Relaxed crystal structures

FeGeF8 (C2/m), relaxed in r2SCAN+U:
{"group": "C2/m", "cell": {"a": 10.34, "b": 3.794, "c": 7.37, "beta": 112.34}, "sites": [["Fe", "2a", 0, 0, 0], ["Ge", "2c", 0, 0, 0.5], ["F", "2b", 0, 0.5, 0], ["F", "2d", 0, 0.5, 0.5], ["F", "4i", 0.0497, 0, 0.2827], ["F", "4i", 0.1733, 0, 1.0404], ["F", "4i", 0.1733, 0, 0.6462]]}

FeSnF8 (C2/m), relaxed in r2SCAN+U:
{"group": "C2/m", "cell": {"a": 8.905, "b": 3.987, "c": 7.888, "beta": 115.46}, "sites": [["Fe", "2a", 0, 0, 0], ["Sn", "2c", 0, 0, 0.5], ["F", "2b", 0, 0.5, 0], ["F", "2d", 0, 0.5, 0.5], ["F", "4i", -0.0034, 0, 0.2399], ["F", "4i", 0.2127, 0, 0.1049], ["F", "4i", 0.2346, 0, 0.6168]]}
